Relaxed point defects in RuMg8Tl3F27N6H24 (R-3)

Each is one defect in a periodic cell, named by the atoms that it adds and removes. Nearby atoms may have rearranged, and its site needn't be the most stable one. Unless it was free, the lattice is the bulk crystal's, which may come from another functional.

N in place of one Mg atom (F27H24Mg7N7RuTl3, charge -2, atomic moments summing to 0.7 μB), loosely relaxed in r2SCAN:
69
Lattice="-4.9947 2.8837 7.0334 -4.9947 -2.8837 -7.0334 0 -5.7674 7.0334" pbc="T T T"
Tl -5.067 -2.749 -3.612
H -6.674 -0.986 -1.552
H -2.582 -2.43 -1.294
F -6.636 -2.848 -1.208
F -4.036 -1.441 -1.164
H -5.958 -5.073 -1.115
F -4.216 -4.307 -1.143
Mg -4.962 -2.786 -0.056
Ru -9.885 -0.07 -0.069
H -3.751 -6.089 0.407
H -8.383 -2.508 0.385
H -2.762 -0.131 0.379
F -5.542 -6.998 0.766
H -3.212 -4.66 1.074
F -5.783 -4.087 1.061
F -0.82 -1.556 1.146
F -5.707 -1.313 1.11
H -4.263 -0.364 1.091
F -8.157 -0.067 1.095
N -3.343 -5.665 1.242
H -7.357 -3.618 1.18
N -8.231 -3.055 1.242
F -3.271 -2.892 1.152
N -3.346 0.094 1.19
N -6.414 -6.965 2.033
H -8.152 -2.42 2.042
H -2.892 -0.254 2.038
H -3.979 -5.776 2.054
Mg -6.633 0.007 2.349
Mg -1.65 -2.906 2.388
Tl -5.161 -3.168 3.368
F -7.497 -1.435 3.45
F -0.042 -2.855 3.548
F -2.518 -1.448 3.465
F -7.388 1.442 3.518
F -4.723 -5.771 3.555
F -2.404 -4.28 3.618
F -5.065 -0.07 3.562
F -7.573 -4.165 3.687
F -2.765 1.321 3.811
Mg -3.211 -5.777 4.676
Mg -8.409 -2.751 4.689
Mg -3.398 -0.172 4.714
H -7.035 -5.232 4.882
H -6.095 0.161 5.009
H -1.715 -3.57 5.323
N -6.641 -5.75 5.69
H -5.672 -5.439 5.832
H -2.651 -2.27 5.766
F -4.201 -1.578 5.799
N -6.662 0.004 5.849
F -1.712 -5.777 5.903
F -4.243 -4.406 5.855
F -9.066 -4.242 5.863
F -6.758 -2.741 5.879
N -1.792 -2.79 5.981
H -6.778 -1.009 5.973
F -4.147 1.099 6.027
H -7.188 -5.576 6.539
H -6.196 0.4 6.673
H -1.89 -3.113 6.946
Mg -5.145 -2.922 6.963
F -3.652 -2.96 8.096
F -5.976 -4.29 8.176
F -5.844 -1.415 8.201
H -3.442 -4.639 8.278
H -4.041 -0.791 8.401
H -7.436 -3.232 8.463
Tl -4.679 -2.893 10.507

N in place of one Ru atom (F27H24Mg8N7Tl3, charge +1), loosely relaxed in r2SCAN:
69
Lattice="-4.9947 2.8837 7.0334 -4.9947 -2.8837 -7.0334 0 -5.7674 7.0334" pbc="T T T"
Tl -5.061 -2.976 -3.45
H -6.535 -1.062 -1.338
H -5.91 -5.318 -1.221
F -6.568 -2.899 -1.209
H -2.45 -2.308 -1.242
F -4.145 -1.566 -1.24
F -4.23 -4.469 -1.132
Mg -4.989 -2.915 0.027
N -4.839 -8.363 0.099
H -2.723 -0.105 0.145
H -8.604 -2.285 0.164
H -3.729 -5.711 0.273
F -5.606 -7.489 0.911
H -7.579 -3.436 0.856
F -8.678 0.162 0.913
N -8.4 -2.845 1.02
H -4.153 -0.508 0.958
F -5.787 -1.366 1.144
N -3.229 -0.071 1.054
N -3.326 -5.632 1.204
F -5.948 -4.351 1.18
F -3.345 -2.967 1.207
H -3.144 -4.623 1.32
F -0.85 -1.6 1.371
H -8.21 -2.235 1.819
H -2.69 -0.589 1.754
H -3.991 -5.903 1.936
Mg -1.61 -2.979 2.448
Mg -6.827 -5.581 2.483
Mg -6.408 0.032 2.457
F -7.498 -1.363 3.308
F -7.38 -7.242 3.396
F -5.04 -5.82 3.379
F -7.528 1.378 3.398
F -2.538 -4.358 3.528
Tl -4.911 -2.859 3.539
F -2.476 -1.514 3.536
F -4.876 -0.025 3.564
F -7.571 -4.29 3.714
F -9.953 -2.974 3.672
Mg -3.414 -5.851 4.599
Mg -8.218 -2.637 4.567
Mg -3.21 -0.045 4.631
H -1.906 -3.56 5.032
H -7.164 -5.384 5.1
H -5.827 0.39 5.353
F -1.882 -5.754 5.745
N -6.597 -5.814 5.835
H -5.664 -5.367 5.84
F -4.313 -4.398 5.821
N -1.807 -2.94 5.844
H -2.598 -2.276 5.848
F -3.928 1.334 5.753
F -6.721 -2.759 5.87
F -4.099 -1.523 5.866
N -6.536 0.178 6.057
F -9.353 -4.558 6.168
H -6.608 -0.837 6.174
H -7.014 -5.644 6.742
H -1.885 -3.505 6.683
H -6.237 0.63 6.949
Mg -5.014 -2.915 7.038
F -5.96 -4.336 8.176
F -3.306 -3.015 8.227
H -4.229 -0.545 8.25
H -7.448 -3.283 8.315
F -5.742 -1.508 8.287
H -3.34 -4.861 8.38
Tl -5.076 -2.966 10.705

N in place of one Ru atom (F27H24Mg8N7Tl3, charge -1), loosely relaxed in r2SCAN:
69
Lattice="-4.9947 2.8837 7.0334 -4.9947 -2.8837 -7.0334 0 -5.7674 7.0334" pbc="T T T"
N -5.171 -2.936 -6.112
Tl -4.882 -2.892 -3.493
F -7.448 -1.465 -3.547
H -2.535 -2.403 -1.432
H -6.601 -0.997 -1.356
H -5.759 -5.297 -1.29
F -4.165 -4.309 -1.18
F -6.59 -2.92 -1.182
F -4.191 -1.48 -1.189
Mg -4.972 -2.917 -0.005
H -3.681 -6.361 0.212
H -8.555 -2.254 0.205
H -2.842 -0.034 0.227
H -3.236 -4.881 0.918
H -7.506 -3.364 0.949
H -4.309 -0.463 0.962
F -6.079 -7.452 1.106
N -3.318 -5.891 1.072
F -5.898 -4.368 1.146
F -3.296 -3.017 1.147
N -8.326 -2.764 1.089
F -1.122 -1.33 1.103
N -3.416 0.028 1.089
F -5.674 -1.46 1.201
F -7.911 0.035 1.176
H -8.111 -2.089 1.828
H -3.937 -6.043 1.872
H -2.924 -0.408 1.87
Mg -6.777 -5.704 2.405
Mg -1.683 -2.975 2.365
Mg -6.493 0.086 2.406
F -5.018 -5.802 3.373
F -9.978 -2.804 3.434
F -2.477 -1.47 3.426
F -2.493 -7.193 3.523
F -7.468 -4.264 3.54
F -2.539 -4.315 3.532
Tl -4.992 -2.888 3.523
F -7.413 -1.401 3.483
F -4.924 -0.044 3.564
Mg -3.457 -5.787 4.637
Mg -8.27 -2.763 4.637
Mg -3.204 -0.087 4.654
H -1.821 -3.479 4.974
H -5.974 0.173 5.039
H -7.295 -5.321 5.191
F -1.968 -5.738 5.813
F -4.348 -4.361 5.825
F -9.036 -4.087 5.782
N -1.605 -2.99 5.849
F -3.994 -1.561 5.848
N -6.612 0.09 5.836
F -4.023 1.203 5.804
N -6.747 -5.781 5.919
F -6.608 -2.69 5.872
H -5.842 -5.3 5.998
H -2.413 -2.408 6.101
H -6.696 -0.905 6.08
H -1.433 -3.711 6.556
H -6.228 0.641 6.608
H -7.281 -5.736 6.827
Mg -4.97 -2.836 7.061
F -3.308 -2.917 8.206
F -5.73 -1.335 8.192
H -3.583 -4.754 8.343
F -5.752 -4.187 8.295
H -7.39 -3.408 8.315
H -4.13 -0.465 8.392
Tl -5.008 -2.881 11.116

N in place of one Ru atom (F27H24Mg8N7Tl3, charge -3), loosely relaxed in r2SCAN:
69
Lattice="-4.9947 2.8837 7.0334 -4.9947 -2.8837 -7.0334 0 -5.7674 7.0334" pbc="T T T"
Tl -4.858 -2.818 -3.936
H -5.871 -5.399 -1.599
H -2.563 -2.587 -1.515
H -6.655 -0.976 -1.344
F -4.205 -4.286 -1.248
F -6.581 -2.938 -1.228
F -4.261 -1.467 -1.219
H -6.227 -6.087 -0.107
Mg -4.983 -2.918 -0.029
H -2.664 0.05 0.214
H -7.769 -3.067 0.365
H -4.137 -0.427 0.926
N -3.393 -5.896 1.034
H -3.302 -4.878 0.959
N -3.266 0.102 1.059
F -5.823 -4.267 1.211
F -3.369 -3.064 1.195
N -8.331 -2.853 1.179
F -5.616 -1.386 1.165
F -5.897 -6.932 1.279
F -7.969 0.103 1.266
F -1.24 -1.513 1.437
H -4.199 -6.121 1.621
H -7.711 -2.464 1.877
H -2.765 -0.284 1.854
Mg -6.765 -5.668 2.398
Mg -6.48 0.048 2.405
Mg -1.714 -3.109 2.454
F -2.424 1.362 3.444
F -2.504 -7.2 3.518
F -5.098 -5.74 3.539
F -2.668 -4.399 3.508
Tl -4.999 -2.923 3.514
F -0.038 -2.85 3.538
F -2.518 -1.579 3.547
F -7.372 -1.427 3.487
F -4.862 -0.082 3.481
F -7.494 -4.299 3.59
Mg -3.497 -5.832 4.638
Mg -8.275 -2.744 4.649
Mg -3.217 -0.098 4.646
H -6.115 -0.348 5.104
H -7.324 -5.271 5.286
H -1.804 -3.923 5.588
F -3.868 1.382 5.605
F -1.982 -5.588 5.739
F -9.04 -4.11 5.754
F -4.344 -4.36 5.878
F -6.626 -2.848 5.853
F -4.04 -1.558 5.854
N -6.632 0.078 5.861
N -6.767 -5.772 5.979
N -1.597 -2.989 5.979
H -2.448 -2.419 6.021
H -5.855 -5.311 6.064
H -6.734 -0.631 6.576
H -5.708 1.295 6.625
H -7.296 -5.751 6.884
H -8.59 -3.457 7.144
Mg -5.039 -2.839 7.067
N -5.21 1.814 7.378
H -4.455 1.145 7.68
H -3.476 -4.679 8.281
F -5.741 -4.257 8.29
F -3.4 -2.901 8.251
F -5.897 -1.505 8.253
H -7.535 -3.423 8.453
H -3.699 -0.842 8.57
Tl -5.026 -2.92 11.022

N in place of one Ru atom (F27H24Mg8N7Tl3, charge -2, atomic moments summing to 0.7 μB), loosely relaxed in r2SCAN:
69
Lattice="-4.9947 2.8837 7.0334 -4.9947 -2.8837 -7.0334 0 -5.7674 7.0334" pbc="T T T"
Tl -4.928 -2.969 -3.787
H -5.875 -5.21 -1.521
H -2.512 -2.378 -1.351
H -6.658 -1.016 -1.346
F -6.609 -2.895 -1.217
F -4.198 -1.503 -1.206
F -4.2 -4.346 -1.138
H -7.315 -0.057 -0.134
Mg -4.991 -2.904 -0.032
H -3.61 -6.413 0.238
H -8.676 -2.32 0.157
H -2.648 -0.048 0.164
N -5.548 -8.093 0.93
H -3.227 -4.909 0.926
H -4.11 -0.485 0.945
F -5.809 -6.583 1.042
H -7.559 -3.326 0.965
N -3.201 -0.014 1.05
N -3.256 -5.922 1.089
N -8.422 -2.778 1.058
F -6.008 -4.121 1.217
F -3.353 -3.093 1.156
F -0.932 -1.773 1.213
F -5.611 -1.392 1.178
F -8.003 -0.089 1.276
H -8.272 -2.033 1.74
H -2.667 -0.488 1.782
H -3.879 -6.102 1.876
Mg -6.797 -5.609 2.427
Mg -1.684 -3.069 2.355
Mg -6.49 0.03 2.417
F -7.426 -7.225 3.439
F -5.052 -5.772 3.432
F -2.488 -1.522 3.445
F -2.577 -4.38 3.514
Tl -4.998 -2.88 3.512
F -7.358 -1.442 3.524
F -4.896 -0.042 3.548
F -7.478 1.431 3.503
F -7.484 -4.251 3.598
Mg -3.5 -5.847 4.618
Mg -3.194 -0.084 4.604
Mg -8.292 -2.746 4.667
H -1.914 -3.512 4.909
H -5.915 0.291 5.209
H -7.353 -5.296 5.316
F -1.964 -5.767 5.716
N -1.677 -2.935 5.722
F -4.345 -4.398 5.843
F -8.978 -4.133 5.798
F -4.017 1.214 5.751
F -6.605 -2.717 5.885
F -4.023 -1.559 5.86
N -6.6 0.105 5.943
N -6.79 -5.815 5.992
H -2.501 -2.371 5.969
H -5.879 -5.352 6.094
H -6.682 -0.912 6.06
H -1.41 -3.555 6.489
H -6.275 0.563 6.83
Mg -4.97 -2.903 7.068
F -3.35 -2.919 8.236
H -3.356 -4.803 8.344
F -5.75 -4.303 8.261
H -7.313 -3.386 8.343
F -5.767 -1.55 8.268
H -4.204 -0.492 8.386
F -4.988 -0.07 10.551
Tl -5.018 -2.881 11.081

N in place of one H atom (F27H23Mg8N7RuTl3, charge +2), loosely relaxed in r2SCAN:
69
Lattice="-4.9947 2.8837 7.0334 -4.9947 -2.8837 -7.0334 0 -5.7674 7.0334" pbc="T T T"
Tl -5.002 -2.942 -3.564
H -2.584 -2.444 -1.368
H -6.546 -1.056 -1.369
H -5.766 -5.26 -1.316
F -4.221 -4.317 -1.262
F -6.652 -2.832 -1.251
F -4.115 -1.504 -1.205
Mg -5.066 -2.942 -0.09
Ru -4.983 -8.617 0.062
H -8.572 -2.286 0.331
H -2.743 -0.15 0.378
N -4.095 -6.044 0.655
H -2.273 -3.859 0.869
H -7.472 -3.368 1.028
H -4.265 -0.529 1.015
N -3.07 -6.03 1.104
F -3.131 -3.213 1.052
F -6.129 -7.22 1.237
F -5.991 -4.276 1.161
N -8.357 -2.858 1.159
F -5.715 -1.45 1.162
F -0.883 -1.526 1.213
F -8.156 -0.012 1.159
N -3.381 -0.025 1.17
H -8.266 -2.266 1.989
H -2.934 -0.383 2.02
Mg -6.961 -5.729 2.243
Mg -6.665 -0.12 2.436
H -4.395 -5.905 2.545
Mg -1.599 -2.819 2.57
F -4.908 -5.765 3.338
F -2.526 -7.19 3.476
F -7.463 -4.343 3.532
F -9.941 -2.895 3.527
Tl -5.022 -2.834 3.47
F -7.498 -1.506 3.5
F -2.535 -1.387 3.479
F -5.027 0.029 3.521
F -2.492 -4.298 3.611
Mg -8.308 -2.893 4.693
Mg -3.317 0.046 4.657
Mg -3.228 -5.8 4.774
H -7.126 -5.376 5.036
H -6.051 0.296 4.963
H -1.891 -3.477 5.103
F -9.12 -4.398 5.694
N -6.652 -5.816 5.832
F -4.239 -4.408 5.815
F -6.636 -2.811 5.827
F -4.1 -1.401 5.808
H -6.673 -0.964 5.834
N -6.629 0.059 5.777
F -1.716 -5.792 5.947
N -1.646 -2.884 5.904
F -4.095 1.43 5.907
H -5.733 -5.378 5.964
H -2.404 -2.211 6.057
H -6.202 0.464 6.619
H -7.234 -5.708 6.672
H -1.507 -3.474 6.735
Mg -4.938 -2.825 6.797
F -6.104 -1.393 8.094
F -5.905 -4.251 8.178
H -6.78 -3.754 8.246
F -3.56 -2.87 8.159
H -3.552 -4.792 8.317
H -4.117 -0.638 8.346
F -2.57 -4.256 10.543
Tl -4.998 -2.864 10.686

N in place of one H atom (F27H23Mg8N7RuTl3, charge -2), loosely relaxed in r2SCAN:
69
Lattice="-4.9947 2.8837 7.0334 -4.9947 -2.8837 -7.0334 0 -5.7674 7.0334" pbc="T T T"
Tl -5.082 -2.877 -3.786
F -5.003 -5.481 -3.656
F -2.543 -1.5 -3.519
H -6.352 -1.026 -1.452
F -4.282 -4.151 -1.283
H -2.623 -2.459 -1.29
H -5.874 -5.156 -1.24
F -6.656 -2.846 -1.152
F -4.156 -1.474 -1.169
Mg -5.016 -2.872 0.008
H -2.625 -0.083 0.241
H -8.653 -2.322 0.381
H -4.144 -0.395 0.966
H -3.241 -4.863 1.097
H -7.529 -3.397 1.051
N -3.217 0.021 1.096
N -3.306 -5.888 1.198
F -5.974 -4.208 1.203
F -3.382 -3.066 1.189
N -8.412 -2.895 1.203
F -1.024 -1.612 1.168
F -5.697 -1.402 1.202
F -6.134 -6.989 1.33
F -8.255 -0.241 1.449
H -4.001 -6.088 1.926
H -2.753 -0.452 1.874
H -8.325 -2.293 2.024
Mg -6.792 -5.644 2.447
Mg -1.69 -2.941 2.387
Mg -6.607 -0.073 2.42
F -4.979 -5.684 3.46
F -2.553 -1.436 3.506
F -7.568 -7.158 3.618
F -7.477 -4.259 3.632
F -2.486 -4.337 3.563
Tl -4.995 -2.867 3.557
F -7.446 -1.489 3.582
F -4.996 -0.094 3.616
Mg -3.383 -5.791 4.681
Mg -3.283 -0.026 4.733
Mg -8.401 -2.819 4.834
H -6.42 -5.265 4.913
F -9.761 -4.26 5.011
H -6.058 0.308 5.17
H -1.729 -3.597 5.258
N -6.448 -5.798 5.776
F -1.845 -5.843 5.825
F -6.522 -2.702 5.828
F -4.162 -4.306 5.895
F -4.058 -1.481 5.927
N -6.675 0.079 5.948
F -4.12 1.284 5.946
N -1.661 -2.901 6.003
H -2.534 -2.37 6.07
H -6.686 -0.942 6.053
H -7.495 -5.585 6.207
H -5.713 -5.47 6.39
Ru -9.206 -5.288 6.738
H -6.336 0.56 6.811
N -8.732 -3.603 6.947
H -1.448 -3.401 6.892
Mg -5 -2.894 7.051
F -5.874 -4.392 8.165
H -3.295 -4.748 8.338
F -3.447 -2.854 8.295
F -5.823 -1.507 8.268
H -4.18 -0.674 8.397
H -7.39 -3.381 8.513
Tl -5.096 -3.126 10.521

N in place of one H atom (F27H23Mg8N7RuTl3, charge +1, atomic moments summing to 0.9 μB), loosely relaxed in r2SCAN:
69
Lattice="-4.9947 2.8837 7.0334 -4.9947 -2.8837 -7.0334 0 -5.7674 7.0334" pbc="T T T"
Tl -4.97 -2.851 -3.537
H -6.596 -0.96 -1.412
H -5.838 -5.161 -1.327
F -4.274 -4.089 -1.307
F -6.735 -2.782 -1.253
H -2.613 -2.531 -1.32
F -4.144 -1.446 -1.164
Mg -5.192 -2.813 -0.106
Ru -0.031 -0.036 0.008
N -3.869 -5.948 0.108
H -2.82 -0.147 0.312
H -8.421 -2.309 0.411
H -3.277 -4.137 1.019
F -5.913 -4.246 1.145
H -7.46 -3.487 1.126
F -3.292 -3.185 1.097
F -5.775 -1.394 1.15
H -4.306 -0.409 1.054
F -8.269 -0.031 1.109
F -6.011 -7.289 1.159
N -3.284 -5.954 1.196
N -8.3 -2.902 1.236
F -0.871 -1.501 1.18
N -3.365 -0.012 1.169
H -2.897 -0.46 1.965
H -3.824 -6.044 2.083
H -8.18 -2.331 2.083
Mg -6.694 -5.742 2.369
Mg -6.648 0.005 2.354
Mg -1.485 -2.926 2.516
F -4.972 -5.774 3.431
F -2.49 -1.461 3.418
F -2.512 -7.215 3.501
F -2.459 -4.322 3.548
F -7.503 -1.445 3.495
F -7.459 -4.317 3.596
F -9.91 -2.884 3.632
Tl -5.064 -2.884 3.57
F -5.019 -0.003 3.552
Mg -3.329 -0.035 4.629
Mg -3.358 -5.783 4.66
Mg -8.315 -2.849 4.856
H -7.044 -5.234 5.022
H -6.092 0.241 5.01
H -1.801 -3.518 5.099
F -9.198 -4.69 5.593
N -6.626 -5.724 5.825
F -4.174 -4.371 5.847
F -6.527 -2.766 5.811
N -6.656 -0.013 5.828
F -1.739 -5.833 5.891
N -1.653 -2.879 5.886
F -4.053 -1.471 5.862
H -6.661 -1.041 5.892
F -4.171 1.356 5.947
H -5.68 -5.355 5.981
H -2.5 -2.303 5.997
H -7.194 -5.578 6.664
H -1.474 -3.416 6.741
H -6.232 0.378 6.671
Mg -4.933 -2.887 7.01
F -5.845 -4.3 8.178
F -3.335 -2.924 8.225
F -5.785 -1.4 8.231
H -7.245 -3.185 8.308
H -3.431 -4.771 8.376
H -4.129 -0.62 8.359
Tl -4.984 -2.957 10.46
F -2.531 -4.313 10.551

N in place of one H atom (F27H23Mg8N7RuTl3, charge -1, atomic moments summing to 1 μB), loosely relaxed in r2SCAN:
69
Lattice="-4.9947 2.8837 7.0334 -4.9947 -2.8837 -7.0334 0 -5.7674 7.0334" pbc="T T T"
F -4.968 -5.483 -3.683
Tl -5.062 -2.902 -3.683
H -5.9 -5.117 -1.262
H -2.609 -2.496 -1.272
H -6.476 -1.022 -1.345
F -4.291 -4.207 -1.245
F -6.651 -2.793 -1.152
F -4.137 -1.465 -1.148
Mg -5.006 -2.875 0.027
H -2.593 -0.149 0.35
H -8.586 -2.255 0.384
H -7.538 -3.416 1.029
H -4.156 -0.412 0.964
H -3.307 -4.911 1.063
N -3.314 -5.946 1.161
F -5.963 -4.246 1.199
F -3.375 -3.124 1.198
N -8.399 -2.877 1.181
F -1.019 -1.618 1.158
F -5.722 -1.402 1.198
N -3.236 -0.001 1.15
F -5.986 -7.055 1.28
F -8.272 -0.162 1.391
H -3.984 -6.197 1.902
H -8.306 -2.317 2.031
H -2.84 -0.445 1.984
Mg -6.714 -5.694 2.427
Mg -1.68 -2.945 2.377
Mg -6.614 -0.072 2.429
F -4.96 -5.724 3.508
Tl -4.986 -2.895 3.549
F -2.545 -1.432 3.519
F -7.493 1.395 3.535
F -7.52 -7.177 3.58
F -2.452 -4.337 3.597
F -7.457 -1.493 3.55
F -4.992 -0.065 3.617
F -7.496 -4.34 3.665
Mg -3.301 -5.812 4.709
Mg -3.293 0.003 4.726
Mg -8.405 -2.805 4.763
H -6.939 -5.309 5.018
F -9.838 -4.219 4.998
H -1.847 -3.459 5.146
H -6.056 0.303 5.158
N -6.527 -5.774 5.838
F -6.504 -2.725 5.803
F -1.734 -5.837 5.913
F -4.177 -4.368 5.904
N -1.722 -2.829 5.944
F -4.071 -1.436 5.933
N -6.652 0.062 5.95
F -4.06 1.428 5.929
H -5.591 -5.377 5.994
H -2.562 -2.253 6.067
H -6.644 -0.96 6.052
H -7.102 -5.591 6.665
Ru -9.476 -5.206 6.775
H -1.541 -3.389 6.79
H -6.313 0.547 6.814
N -8.651 -3.661 6.904
Mg -4.981 -2.893 7.038
F -5.91 -4.373 8.162
H -3.326 -4.759 8.338
F -3.379 -2.911 8.251
F -5.799 -1.523 8.264
H -4.208 -0.619 8.323
H -7.364 -3.389 8.454
Tl -5.048 -3.096 10.445

N in place of one H atom (F27H23Mg8N7RuTl3, charge -3, atomic moments summing to 0.9 μB), loosely relaxed in r2SCAN:
69
Lattice="-4.9947 2.8837 7.0334 -4.9947 -2.8837 -7.0334 0 -5.7674 7.0334" pbc="T T T"
Tl -5.056 -2.911 -3.824
F -5.005 -5.463 -3.723
F -2.531 -1.501 -3.513
H -6.285 -1.045 -1.536
F -4.274 -4.079 -1.41
H -2.62 -2.497 -1.334
H -5.903 -5.156 -1.25
F -4.092 -1.516 -1.157
F -6.661 -2.914 -1.144
N -3.828 -6.299 -0.08
Mg -5.004 -2.9 -0.02
H -2.666 -0.047 0.211
H -8.664 -2.291 0.369
H -7.526 -3.375 1.012
H -4.139 -0.437 0.993
N -3.228 0.019 1.094
N -3.294 -5.873 1.195
H -3.192 -4.849 1.191
F -5.981 -4.21 1.205
F -3.385 -3.069 1.184
N -8.404 -2.873 1.186
F -1.089 -1.62 1.174
F -5.666 -1.429 1.211
F -6.161 -7.024 1.327
F -8.22 -0.203 1.406
H -2.706 -0.456 1.831
H -3.94 -6.092 1.961
H -8.293 -2.291 2.019
Mg -1.696 -2.96 2.393
Mg -6.602 -0.068 2.401
Mg -6.789 -5.664 2.466
F -4.971 -5.689 3.417
F -2.51 -4.349 3.547
F -2.564 -1.462 3.514
F -7.506 -4.244 3.594
Tl -5.02 -2.876 3.554
F -7.426 -1.499 3.562
F -4.988 -0.117 3.591
F -2.569 1.446 3.595
Mg -3.426 -5.793 4.687
Mg -3.275 -0.046 4.74
Mg -8.378 -2.865 4.923
H -6.101 -5.236 5.013
F -9.886 -4.16 5.018
H -6.024 0.301 5.192
H -1.801 -3.58 5.308
N -6.332 -5.847 5.776
F -1.906 -5.819 5.813
F -6.484 -2.692 5.819
F -4.118 -4.259 5.881
F -4.062 -1.5 5.937
N -6.671 0.066 5.94
F -4.199 1.178 5.923
H -7.849 -5.435 6.041
N -1.696 -2.873 6.036
H -2.556 -2.329 6.136
H -6.656 -0.953 6.059
H -5.738 -5.657 6.565
Ru -9.228 -5.213 6.726
H -6.368 0.566 6.808
H -1.439 -3.369 6.916
Mg -4.997 -2.918 7.066
F -5.812 -4.391 8.214
F -3.451 -2.858 8.321
F -5.817 -1.511 8.265
H -3.333 -4.762 8.368
H -7.377 -3.411 8.437
H -4.167 -0.652 8.394
Tl -5.04 -3.119 10.674

N in place of one Tl atom (F27H24Mg8N7RuTl2, charge +2), loosely relaxed in r2SCAN:
69
Lattice="-4.9947 2.8837 7.0334 -4.9947 -2.8837 -7.0334 0 -5.7674 7.0334" pbc="T T T"
N -4.101 -3.279 -4.072
H -5.901 -5.14 -1.362
H -2.577 -2.444 -1.293
H -6.521 -1.014 -1.288
F -4.252 -4.412 -1.194
F -4.042 -1.493 -1.182
F -6.661 -2.748 -1.134
Mg -4.982 -2.901 -0.073
Ru -0.114 -0.037 0.096
H -8.315 -2.41 0.317
H -2.875 -0.268 0.295
H -3.868 -5.97 0.387
H -7.424 -3.561 1.129
N -8.296 -3.004 1.148
F -0.879 -1.505 1.147
H -4.296 -0.471 1.096
F -5.935 -7.26 1.171
N -3.378 -5.651 1.22
H -3.277 -4.623 1.154
F -5.913 -4.318 1.173
F -3.336 -2.938 1.176
F -5.871 -1.286 1.247
N -3.363 -0.045 1.163
F -8.589 -0.056 1.521
H -8.329 -2.446 1.993
H -2.87 -0.46 1.966
H -3.944 -5.86 2.056
Mg -6.71 -5.762 2.418
Mg -1.648 -2.938 2.421
Mg -6.318 0.251 2.382
F -4.994 -5.763 3.427
F -2.469 -1.458 3.423
F -7.89 -1.037 3.408
Tl -4.924 -2.924 3.482
F -7.526 -4.294 3.605
F -2.486 -4.342 3.578
F -4.907 0.048 3.641
Mg -3.403 -5.85 4.598
Mg -3.132 -0.048 4.595
Mg -8.455 -2.992 4.811
H -7.022 -5.364 4.981
H -1.893 -3.479 5.043
H -6.02 0.168 5.098
N -6.563 -5.752 5.811
F -4.194 -4.38 5.818
F -6.731 -2.8 5.794
N -1.744 -2.832 5.827
F -4.082 -1.419 5.837
F -1.597 -5.793 5.855
H -5.617 -5.343 5.88
H -2.577 -2.23 5.904
H -6.824 -1.08 5.878
N -6.675 -0.06 5.853
F -9.224 -4.365 6.035
F -4.174 1.534 6.027
H -7.074 -5.47 6.641
H -1.651 -3.351 6.698
H -6.261 0.205 6.746
Mg -4.981 -2.859 6.943
F -5.909 -4.207 8.101
F -3.36 -2.981 8.223
F -5.751 -1.412 8.202
H -4.138 -0.722 8.187
H -3.423 -4.789 8.293
H -7.447 -3.202 8.308
F -7.316 -4.239 10.503
Tl -4.948 -2.819 10.471
F -2.567 -4.254 10.576
F -4.955 -0.115 10.572

N in place of one Tl atom (F27H24Mg8N7RuTl2, charge -2), loosely relaxed in r2SCAN:
69
Lattice="-4.9947 2.8837 7.0334 -4.9947 -2.8837 -7.0334 0 -5.7674 7.0334" pbc="T T T"
Ru -4.973 -2.856 -6.523
N -4.974 -2.86 -4.95
H -5.998 -5.03 -1.598
H -2.63 -2.656 -1.575
H -6.343 -0.939 -1.613
F -4.246 -4.335 -1.156
F -6.627 -2.807 -1.151
F -4.11 -1.511 -1.162
Mg -4.992 -2.884 0.007
H -3.728 -6.368 0.34
H -8.673 -2.26 0.332
H -2.594 -0.023 0.324
F -6.035 -6.564 0.979
F -1.272 -1.931 0.997
F -7.651 -0.23 0.983
H -3.31 -4.915 1.099
H -7.606 -3.322 1.1
H -4.047 -0.42 1.102
N -3.339 -5.943 1.193
N -8.492 -2.801 1.189
N -3.15 0.087 1.185
F -6.066 -4.036 1.287
F -3.449 -3.238 1.279
F -5.424 -1.381 1.293
H -3.941 -6.177 1.99
H -8.409 -2.153 1.978
H -2.628 -0.308 1.973
Mg -6.734 -5.621 2.442
Mg -1.75 -3.02 2.444
Mg -6.494 -0.016 2.443
F -7.491 -7.139 3.526
F -4.975 -5.707 3.485
F -0.058 -2.923 3.528
F -7.443 -1.491 3.495
F -2.555 -1.455 3.491
F -7.428 1.409 3.52
F -2.523 -4.398 3.629
F -7.541 -4.27 3.633
Tl -4.993 -2.874 3.556
F -4.92 0.015 3.636
Mg -3.36 -5.897 4.686
Mg -8.42 -2.788 4.689
Mg -3.198 0.04 4.691
H -7.115 -5.257 5.127
H -1.88 -3.531 5.116
H -5.991 0.141 5.126
N -6.525 -5.769 5.784
N -1.736 -2.769 5.78
N -6.72 -0.104 5.797
F -1.725 -5.798 5.859
H -5.639 -5.263 5.89
F -4.187 -4.355 5.916
F -9.16 -4.253 5.859
F -6.676 -2.847 5.916
H -2.615 -2.249 5.875
F -4.128 -1.447 5.919
H -6.741 -1.125 5.895
F -4.098 1.41 5.867
H -7.008 -5.85 6.714
H -1.449 -3.16 6.712
H -6.515 0.341 6.727
Mg -4.999 -2.888 7.104
F -5.734 -4.283 8.316
F -3.435 -2.818 8.327
F -5.842 -1.567 8.326
H -3.317 -4.681 8.373
H -7.389 -3.428 8.378
H -4.278 -0.563 8.377
Tl -4.994 -2.896 10.742
